Relaxed structures from a DFT study of a free-standing 1.52 nm diameter [110] nanowire of RhAl (Pm-3m); 58 atoms per repeat

They can include metastable forms, forms that only their symmetry keeps from distorting, and reference structures, such as a clean host or a free molecule. Many lattices were held, and may come from another functional.

A wire (29 Al and 29 Rh atoms), relaxed in PBEsol:
58
Lattice="4.2107 0 0 0 25.7 0 0 -12.85 22.2569" pbc="T F F"
Rh 0 6.425 4.634
Rh 2.105 4.298 4.691
Rh 2.105 8.552 4.69
Al 0 4.294 5.915
Al 2.105 6.425 5.918
Al 0 8.556 5.915
Al 2.105 2.235 6.027
Al 2.105 10.615 6.027
Rh 0 2.298 7.431
Rh 0 10.552 7.431
Rh 2.105 0.317 7.543
Rh 2.105 4.364 7.488
Rh 0 6.425 7.474
Rh 2.105 8.486 7.488
Rh 2.105 12.533 7.543
Al 0 0.122 8.874
Al 2.105 2.255 8.93
Al 0 4.322 8.899
Al 2.105 6.425 8.917
Al 0 8.528 8.899
Al 2.105 10.595 8.93
Al 0 12.728 8.874
Rh 2.105 0.242 10.412
Rh 0 2.291 10.41
Rh 2.105 4.36 10.407
Rh 0 6.425 10.405
Rh 2.105 8.49 10.407
Rh 0 10.559 10.41
Rh 2.105 12.608 10.412
Al 0 0.053 11.801
Al 0 12.797 11.801
Al 2.105 2.249 11.86
Al 0 4.353 11.862
Al 2.105 6.425 11.89
Al 0 8.497 11.862
Al 2.105 10.601 11.86
Rh 2.105 0.247 13.306
Rh 0 2.297 13.292
Rh 0 10.553 13.292
Rh 2.105 12.603 13.306
Rh 2.105 4.345 13.366
Rh 0 6.425 13.382
Rh 2.105 8.505 13.366
Al 0 0.2 14.625
Al 0 12.65 14.625
Al 0 4.307 14.817
Al 2.105 6.425 14.849
Al 0 8.543 14.817
Al 2.105 2.174 14.9
Al 2.105 10.676 14.9
Rh 0 2.248 16.141
Rh 0 10.602 16.141
Rh 2.105 4.345 16.368
Rh 0 6.425 16.368
Rh 2.105 8.505 16.368
Al 0 4.185 17.612
Al 0 8.665 17.612
Al 2.105 6.425 17.657

A wire (29 Al and 29 Rh atoms), relaxed in r2SCAN:
58
Lattice="4.2107 0 0 0 25.7 0 0 -12.85 22.2569" pbc="T F F"
Rh 0 6.425 4.614
Rh 2.105 4.27 4.675
Rh 2.105 8.58 4.675
Al 0 4.303 5.911
Al 2.105 6.425 5.898
Al 0 8.547 5.911
Al 2.105 2.23 6.03
Al 2.105 10.62 6.03
Rh 0 2.293 7.417
Rh 0 10.557 7.417
Rh 2.105 0.293 7.522
Rh 2.105 4.361 7.481
Rh 0 6.425 7.466
Rh 2.105 8.489 7.481
Rh 2.105 12.557 7.522
Al 0 0.12 8.855
Al 2.105 2.234 8.917
Al 0 4.317 8.894
Al 2.105 6.425 8.914
Al 0 8.533 8.894
Al 2.105 10.616 8.918
Al 0 12.73 8.855
Rh 2.105 0.217 10.408
Rh 0 2.277 10.405
Rh 2.105 4.349 10.407
Rh 0 6.425 10.406
Rh 2.105 8.501 10.407
Rh 0 10.573 10.405
Rh 2.105 12.633 10.408
Al 0 0.058 11.806
Al 0 12.792 11.806
Al 2.105 2.229 11.861
Al 0 4.349 11.867
Al 2.105 6.425 11.895
Al 0 8.501 11.867
Al 2.105 10.621 11.861
Rh 2.105 0.225 13.324
Rh 0 2.284 13.297
Rh 0 10.566 13.297
Rh 2.105 12.624 13.324
Rh 2.105 4.335 13.373
Rh 0 6.425 13.388
Rh 2.105 8.515 13.373
Al 0 0.194 14.633
Al 0 12.656 14.633
Al 0 4.296 14.829
Al 0 8.555 14.829
Al 2.105 2.167 14.908
Al 2.105 6.425 14.858
Al 2.105 10.683 14.908
Rh 0 2.225 16.158
Rh 0 10.625 16.158
Rh 2.105 4.34 16.39
Rh 0 6.425 16.38
Rh 2.105 8.51 16.39
Al 0 4.182 17.615
Al 0 8.668 17.615
Al 2.105 6.425 17.66

A wire (29 Al and 29 Rh atoms, net moment 1.2 μB), relaxed in r2SCAN:
58
Lattice="4.2107 0 0 0 25.7 0 0 -12.85 22.2569" pbc="T F F"
Rh 0 6.425 4.614
Rh 2.105 4.271 4.674
Rh 2.105 8.58 4.674
Al 0 4.302 5.911
Al 2.105 6.425 5.899
Al 0 8.548 5.911
Al 2.105 2.229 6.03
Al 2.105 10.621 6.03
Rh 0 2.292 7.417
Rh 0 10.557 7.417
Rh 2.105 0.293 7.522
Rh 2.105 4.361 7.481
Rh 0 6.425 7.466
Rh 2.105 8.489 7.481
Rh 2.105 12.557 7.522
Al 0 0.12 8.859
Al 2.105 2.232 8.92
Al 0 4.317 8.894
Al 2.105 6.425 8.914
Al 0 8.533 8.894
Al 2.105 10.618 8.92
Al 0 12.73 8.86
Rh 2.105 0.217 10.413
Rh 0 2.28 10.404
Rh 2.105 4.35 10.407
Rh 0 6.425 10.406
Rh 2.105 8.5 10.407
Rh 0 10.569 10.404
Rh 2.105 12.633 10.413
Al 0 0.05 11.805
Al 0 12.8 11.805
Al 2.105 2.229 11.861
Al 0 4.349 11.867
Al 2.105 6.425 11.894
Al 0 8.501 11.867
Al 2.105 10.621 11.861
Rh 2.105 0.225 13.321
Rh 0 2.286 13.297
Rh 0 10.564 13.297
Rh 2.105 12.625 13.321
Rh 2.105 4.337 13.373
Rh 0 6.425 13.389
Rh 2.105 8.513 13.373
Al 0 0.194 14.629
Al 0 12.656 14.629
Al 0 4.295 14.828
Al 0 8.555 14.828
Al 2.105 2.167 14.905
Al 2.105 6.425 14.858
Al 2.105 10.683 14.905
Rh 0 2.225 16.158
Rh 0 10.625 16.158
Rh 2.105 4.34 16.39
Rh 0 6.425 16.381
Rh 2.105 8.511 16.39
Al 0 4.182 17.616
Al 0 8.668 17.616
Al 2.105 6.425 17.66
